Relaxed surfaces of Mg6MnO8 (Fm-3m)

Miller indices refer to the conventional cell with roughly a = 8.3 Å. A slab's termination, or an adsorbate's site, needn't be the most stable one. Unless it was free, the lattice is the bulk crystal's, which may come from another functional.

A (100) slab (12 Mg, 2 Mn and 16 O atoms), relaxed in r2SCAN:
30
Lattice="5.9137 0 0 0 5.9137 0 0 0 22.6826" pbc="T T F"
O 0 2.957 7.051
Mg 1.039 1.504 7.183
Mg 4.874 4.41 7.183
O 0 0 7.275
O 1.4 1.342 9.14
O 4.513 4.572 9.14
Mn 0 0 9.203
Mg 0 2.957 9.172
O 4.556 1.311 9.315
O 1.357 4.603 9.315
Mg 2.957 0 9.359
O 0 0 11.14
Mg 1.486 1.486 11.344
Mg 4.443 1.471 11.339
O 0 2.957 11.294
Mg 1.47 4.442 11.339
Mg 4.427 4.428 11.344
O 2.957 0 11.389
O 2.957 2.957 11.543
Mg 0 2.957 13.323
O 1.6 1.646 13.368
O 4.314 4.268 13.368
Mg 2.957 0 13.511
O 4.357 1.615 13.543
Mn 2.957 2.957 13.479
O 1.556 4.299 13.543
O 2.957 2.957 15.407
Mg 3.996 1.453 15.499
Mg 1.918 4.461 15.499
O 2.957 0 15.632

A (100) slab with OH added as an adsorbate (1 H, 12 Mg, 2 Mn and 17 O atoms, net moment 0.9 μB), relaxed in r2SCAN with the first 19 atoms held:
32
Lattice="5.9137 0 0 0 5.9137 0 0 0 22.6826" pbc="T T F"
O 0 2.957 5.801
Mg 1.039 1.504 5.933
Mg 4.874 4.41 5.933
O 0 0 6.025
O 1.4 1.342 7.89
Mg 0 2.957 7.922
O 4.513 4.572 7.89
Mn 0 0 7.953
Mg 2.957 0 8.109
O 4.556 1.311 8.065
O 1.357 4.603 8.065
O 0 0 9.89
O 0 2.957 10.044
O 2.957 0 10.139
Mg 1.486 1.486 10.094
Mg 4.443 1.471 10.089
Mg 1.47 4.442 10.089
Mg 4.427 4.428 10.094
O 2.957 2.957 10.293
O 1.644 1.644 12.096
O 4.279 4.263 12.105
Mg 2.967 0.003 12.249
O 4.326 1.597 12.227
Mn 2.96 2.952 12.242
Mg 5.91 2.953 12.233
O 1.58 4.316 12.252
O 2.958 2.946 14.083
Mg 4.255 1.554 14.248
Mg 1.735 4.397 14.245
O 2.946 0.038 14.323
H 0.9 2.13 14.378
O 0.113 2.701 14.37

A (100) slab with OH added as an adsorbate (1 H, 12 Mg, 2 Mn and 17 O atoms, net moment 0.8 μB), relaxed in r2SCAN with the first 19 atoms held:
32
Lattice="5.9137 0 0 0 5.9137 0 0 0 22.6826" pbc="T T F"
O 0 2.957 5.801
Mg 1.039 1.504 5.933
Mg 4.874 4.41 5.933
O 0 0 6.025
O 1.4 1.342 7.89
Mg 0 2.957 7.922
O 4.513 4.572 7.89
Mn 0 0 7.953
Mg 2.957 0 8.109
O 4.556 1.311 8.065
O 1.357 4.603 8.065
O 0 0 9.89
O 0 2.957 10.044
O 2.957 0 10.139
Mg 1.486 1.486 10.094
Mg 4.443 1.471 10.089
Mg 1.47 4.442 10.089
Mg 4.427 4.428 10.094
O 2.957 2.957 10.293
O 4.292 1.63 12.116
O 4.315 4.276 12.132
O 1.587 1.62 12.164
Mg 5.884 2.968 12.165
O 1.608 4.275 12.17
Mn 3.04 2.936 12.256
Mg 3.033 5.892 12.371
O 2.889 2.951 14.046
Mg 1.504 1.567 14.161
Mg 1.524 4.328 14.192
O 0.111 2.954 14.328
O 2.425 5.91 14.362
H 5.087 2.975 14.564

A (100) slab (12 Mg, 2 Mn and 16 O atoms), relaxed in HSE06+D4 with the first 19 atoms held:
30
Lattice="5.9137 0 0 0 5.9137 0 0 0 22.6826" pbc="T T F"
O 0 2.957 5.801
Mg 1.039 1.504 5.933
Mg 4.874 4.41 5.933
O 0 0 6.025
O 1.4 1.342 7.89
Mg 0 2.957 7.922
O 4.513 4.572 7.89
Mn 0 0 7.953
Mg 2.957 0 8.109
O 4.556 1.311 8.065
O 1.357 4.603 8.065
O 0 0 9.89
O 0 2.957 10.044
O 2.957 0 10.139
Mg 1.486 1.486 10.094
Mg 4.443 1.471 10.089
Mg 1.47 4.442 10.089
Mg 4.427 4.428 10.094
O 2.957 2.957 10.293
O 1.604 1.652 12.112
Mg 0 2.957 12.061
O 4.31 4.262 12.112
Mn 2.957 2.957 12.216
Mg 2.957 0 12.251
O 4.352 1.623 12.284
O 1.562 4.291 12.284
O 2.957 2.957 14.138
Mg 3.986 1.452 14.231
Mg 1.928 4.462 14.231
O 2.957 0 14.372

A (100) slab with OH added as an adsorbate (1 H, 12 Mg, 2 Mn and 17 O atoms, net moment 1 μB), relaxed in HSE06+D4 with the first 19 atoms held:
32
Lattice="5.9137 0 0 0 5.9137 0 0 0 22.6826" pbc="T T F"
O 0 2.957 5.801
Mg 1.039 1.504 5.933
Mg 4.874 4.41 5.933
O 0 0 6.025
O 1.4 1.342 7.89
Mg 0 2.957 7.922
O 4.513 4.572 7.89
Mn 0 0 7.953
Mg 2.957 0 8.109
O 4.556 1.311 8.065
O 1.357 4.603 8.065
O 0 0 9.89
O 0 2.957 10.044
O 2.957 0 10.139
Mg 1.486 1.486 10.094
Mg 4.443 1.471 10.089
Mg 1.47 4.442 10.089
Mg 4.427 4.428 10.094
O 2.957 2.957 10.293
O 1.629 1.621 12.114
O 4.289 4.282 12.12
Mg 2.97 0.002 12.184
O 4.32 1.604 12.213
Mn 2.958 2.953 12.189
Mg 5.908 2.961 12.159
O 1.588 4.315 12.225
O 2.939 2.937 14.114
Mg 4.313 1.677 14.19
Mg 1.654 4.294 14.184
O 2.956 0.021 14.343
H 0.925 2.169 14.269
O 0.141 2.74 14.343
